Relaxed crystal structures

PrI2Br (Cmcm), relaxed in r2SCAN+rVV10:
{"group": "Cmcm", "cell": {"a": 4.267, "b": 13.75, "c": 9.917}, "sites": [["Pr", "4c", 0, 0.24, 0.25], ["I", "8f", 0, 0.1393, 0.5638], ["Br", "4c", 0, 0.5928, 0.25]]}

BaIBr (P-62m), relaxed in r2SCAN+rVV10:
{"group": "P-62m", "cell": {"a": 8.679, "c": 5.082}, "sites": [["Ba", "1b", 0, 0, 0.5], ["Ba", "2c", "1/3", "2/3", 0], ["Br", "3f", 0.2525, 0, 0], ["I", "3g", 0.5876, 0, 0.5]]}

Li2IBr (I-42d), relaxed in r2SCAN+rVV10:
{"group": "I-42d", "cell": {"a": 6.092, "c": 12.182}, "sites": [["I", "4a", 0, 0, 0], ["Br", "4b", 0, 0, 0.5], ["Li", "8d", 0.2811, 0.25, 0.125]]}

Li2IBr (I-42d), relaxed in r2SCAN:
{"group": "I-42d", "cell": {"a": 6.132, "c": 12.277}, "sites": [["I", "4a", 0, 0, 0], ["Br", "4b", 0, 0, 0.5], ["Li", "8d", 0.2816, 0.25, 0.125]]}

Li4I2BrCl (I-4), relaxed in r2SCAN+rVV10:
{"group": "I-4", "cell": {"a": 5.998, "c": 11.988}, "sites": [["I", "2a", 0, 0, 0], ["I", "2c", 0, 0.5, 0.25], ["Br", "2b", 0, 0, 0.5], ["Cl", "2d", 0, 0.5, 0.75], ["Li", "8g", 0.2932, 0.2392, 0.1298]]}

Li2IBr (R-3m), relaxed in r2SCAN+rVV10:
{"group": "R-3m", "cell": {"a": 4.055, "c": 19.762}, "sites": [["I", "3a", 0, 0, 0], ["Br", "3b", 0, 0, 0.5], ["Li", "6c", 0, 0, 0.2438]]}

Li2IBr (Pmc21), relaxed in r2SCAN+rVV10:
{"group": "Pmc2_1", "cell": {"a": 4.346, "b": 7.468, "c": 6.977}, "sites": [["I", "2a", 0, 0.3258, 0], ["Br", "2b", 0.5, 0.835, -0.0022], ["Li", "2a", 0, 0.3166, 0.3968], ["Li", "2b", 0.5, 0.8534, 0.3588]]}

Li4I3Br (I-42m), relaxed in r2SCAN+rVV10:
{"group": "I-42m", "cell": {"a": 6.244, "c": 12.433}, "sites": [["Br", "2a", 0, 0, 0], ["I", "2b", 0, 0, 0.5], ["I", "4d", 0, 0.5, 0.25], ["Li", "8i", 0.2345, 0.2345, 0.1184]]}

SrIBr (P-62m), relaxed in r2SCAN+rVV10:
{"group": "P-62m", "cell": {"a": 8.387, "c": 4.88}, "sites": [["Sr", "1b", 0, 0, 0.5], ["Sr", "2c", "1/3", "2/3", 0], ["Br", "3f", 0.2532, 0, 0], ["I", "3g", 0.5908, 0, 0.5]]}
